Relaxed structures: RhNiSi4

Films of RhNiSi4 with (11-20) faces were cut to different thicknesses. Each has the bulk's composition, and bare surfaces. Indices refer to the conventional cell of the ordered crystal (R-3m). On the cubic axes of the simpler crystal in which Ni and Rh aren't told apart, (11-20) is of the type {110}. The in-plane lattice was held at the bulk's, and all atoms relaxed.

RhNiSi4 (R-3m), relaxed in PBEsol:
{"group": "R-3m", "cell": {"a": 3.887, "c": 19.195}, "sites": [["Ni", "3a", 0, 0, 0], ["Rh", "3b", 0, 0, 0.5], ["Si", "6c", 0, 0, 0.1214], ["Si", "6c", 0, 0, 0.3732]]}

RhNiSi4 (R-3m), relaxed in r2SCAN+rVV10:
{"group": "R-3m", "cell": {"a": 3.879, "c": 19.2}, "sites": [["Ni", "3a", 0, 0, 0], ["Rh", "3b", 0, 0, 0.5], ["Si", "6c", 0, 0, 0.1211], ["Si", "6c", 0, 0, 0.3733]]}

The (11-20) surface of RhNiSi4 (R-3m), 3.9 Å film, relaxed in r2SCAN:
12
Lattice="6.7917 0.0033 0 -2.2271 6.3525 0 0 0 14.9431" pbc="T T F"
Rh 3.396 0.002 6.364
Ni -1.114 3.176 6.48
Si 5.728 0.776 6.617
Si 3.35 2.464 6.571
Si 1.214 3.892 6.571
Si -1.163 5.58 6.617
Si -0.05 2.404 8.326
Si 4.614 3.952 8.326
Si 2.328 0.716 8.372
Si 2.237 5.64 8.372
Ni 0 0 8.463
Rh 2.282 3.178 8.58

The (11-20) surface of RhNiSi4 (R-3m), 3.9 Å film, relaxed in PBEsol:
12
Lattice="6.7827 0.0006 0 -2.2266 6.3512 0 0 0 14.9431" pbc="T T F"
Rh 3.391 0 6.374
Ni -1.113 3.176 6.489
Si 5.71 0.782 6.612
Si 3.356 2.453 6.567
Si 1.2 3.899 6.567
Si -1.154 5.57 6.612
Si -0.041 2.394 8.332
Si 4.597 3.958 8.332
Si 2.313 0.723 8.377
Si 2.243 5.629 8.377
Ni 0 0 8.454
Rh 2.278 3.176 8.569

The (11-20) surface of RhNiSi4 (R-3m), 3.9 Å film, relaxed in r2SCAN+rVV10:
12
Lattice="6.7821 0.0043 0 -2.2229 6.3407 0 0 0 14.9431" pbc="T T F"
Rh 3.391 0.002 6.365
Ni -1.111 3.17 6.478
Si 5.724 0.774 6.613
Si 3.349 2.462 6.571
Si 1.21 3.884 6.571
Si -1.165 5.571 6.613
Si -0.053 2.401 8.33
Si 4.612 3.944 8.33
Si 2.322 0.713 8.372
Si 2.238 5.632 8.372
Ni 0 0 8.465
Rh 2.28 3.173 8.579

The (11-20) surface of RhNiSi4 (R-3m), 5.8 Å film, relaxed in r2SCAN:
18
Lattice="6.7917 0.0033 0 -2.2271 6.3525 0 0 0 16.8862" pbc="T T F"
Rh 3.396 0.002 6.522
Si 5.715 0.82 6.547
Si 3.535 2.398 6.53
Si 1.03 3.958 6.53
Si -1.15 5.535 6.547
Ni -1.114 3.176 6.623
Ni 0 0 8.443
Si 2.219 0.731 8.443
Si -0.014 2.323 8.443
Rh 2.282 3.178 8.443
Si 4.579 4.032 8.443
Si 2.346 5.624 8.443
Si 5.715 0.82 10.34
Ni -1.114 3.176 10.264
Si -1.15 5.535 10.34
Rh 3.396 0.002 10.364
Si 3.535 2.398 10.356
Si 1.03 3.958 10.356

The (11-20) surface of RhNiSi4 (R-3m), 5.8 Å film, relaxed in PBEsol:
18
Lattice="6.7827 0.0006 0 -2.2266 6.3512 0 0 0 16.8862" pbc="T T F"
Rh 3.391 0 6.521
Si 5.71 0.813 6.537
Si 3.515 2.399 6.522
Si 1.042 3.953 6.522
Si -1.154 5.539 6.537
Ni -1.113 3.176 6.614
Ni 0 0 8.443
Si 2.219 0.732 8.443
Si -0.022 2.324 8.443
Rh 2.278 3.176 8.443
Si 4.578 4.028 8.443
Si 2.337 5.62 8.443
Si 5.71 0.813 10.349
Ni -1.113 3.176 10.272
Si -1.154 5.539 10.349
Rh 3.391 0 10.365
Si 3.515 2.399 10.365
Si 1.042 3.953 10.365

The (11-20) surface of RhNiSi4 (R-3m), 5.8 Å film, relaxed in r2SCAN+rVV10:
18
Lattice="6.7821 0.0043 0 -2.2229 6.3407 0 0 0 16.8862" pbc="T T F"
Rh 3.391 0.002 6.519
Si 5.716 0.811 6.541
Si 3.516 2.404 6.519
Si 1.043 3.941 6.519
Si -1.156 5.534 6.541
Ni -1.111 3.17 6.617
Ni 0 0 8.443
Si 2.218 0.728 8.443
Si -0.017 2.321 8.443
Rh 2.28 3.173 8.443
Si 4.576 4.024 8.443
Si 2.341 5.617 8.443
Si 5.716 0.811 10.345
Ni -1.111 3.17 10.269
Si -1.156 5.534 10.345
Rh 3.391 0.002 10.367
Si 3.516 2.404 10.367
Si 1.043 3.941 10.367

The (11-20) surface of RhNiSi4 (R-3m), 7.8 Å film, relaxed in r2SCAN:
24
Lattice="6.7917 0.0033 0 -2.2271 6.3525 0 0 0 18.8293" pbc="T T F"
Rh 3.396 0.002 6.38
Si 3.359 2.487 6.446
Si 1.206 3.869 6.446
Si 5.789 0.758 6.535
Ni -1.114 3.176 6.542
Si -1.224 5.598 6.535
Si 2.237 0.736 8.293
Si 2.328 5.62 8.293
Si -0.025 2.354 8.4
Si 4.589 4.002 8.4
Ni 0 0 8.543
Rh 2.282 3.178 8.564
Rh 3.396 0.002 10.266
Ni -1.114 3.176 10.286
Si 5.703 0.826 10.429
Si -1.138 5.53 10.429
Si 3.442 2.444 10.536
Si 1.123 3.912 10.536
Ni 0 0 12.288
Si -0.111 2.421 12.294
Si 4.675 3.935 12.294
Si 2.319 0.693 12.384
Rh 2.282 3.178 12.449
Si 2.245 5.663 12.384

The (11-20) surface of RhNiSi4 (R-3m), 7.8 Å film, relaxed in PBEsol:
24
Lattice="6.7827 0.0006 0 -2.2266 6.3512 0 0 0 18.8293" pbc="T T F"
Rh 3.391 0 6.397
Si 3.375 2.473 6.448
Si 1.181 3.879 6.448
Si 5.768 0.767 6.538
Ni -1.113 3.176 6.543
Si -1.212 5.585 6.538
Si 2.233 0.742 8.313
Si 2.323 5.61 8.313
Si -0.023 2.355 8.404
Si 4.579 3.997 8.404
Ni 0 0 8.539
Rh 2.278 3.176 8.543
Rh 3.391 0 10.287
Ni -1.113 3.176 10.291
Si 5.693 0.821 10.426
Si -1.137 5.531 10.426
Si 3.437 2.435 10.517
Si 1.12 3.917 10.517
Ni 0 0 12.287
Si -0.098 2.41 12.292
Si 4.654 3.942 12.292
Si 2.295 0.704 12.382
Rh 2.278 3.176 12.432
Si 2.261 5.648 12.382

The (11-20) surface of RhNiSi4 (R-3m), 7.8 Å film, relaxed in r2SCAN+rVV10:
24
Lattice="6.7821 0.0043 0 -2.2229 6.3407 0 0 0 18.8293" pbc="T T F"
Rh 3.391 0.002 6.387
Si 3.355 2.483 6.445
Si 1.204 3.862 6.445
Si 5.779 0.76 6.536
Ni -1.111 3.17 6.546
Si -1.22 5.585 6.536
Si 2.231 0.735 8.297
Si 2.328 5.61 8.297
Si -0.023 2.35 8.403
Si 4.583 3.995 8.403
Ni 0 0 8.544
Rh 2.28 3.173 8.565
Rh 3.391 0.002 10.264
Ni -1.111 3.17 10.286
Si 5.694 0.824 10.426
Si -1.135 5.521 10.426
Si 3.44 2.44 10.533
Si 1.12 3.905 10.533
Ni 0 0 12.284
Si -0.109 2.415 12.293
Si 4.668 3.93 12.293
Si 2.315 0.692 12.384
Rh 2.28 3.173 12.443
Si 2.244 5.653 12.384
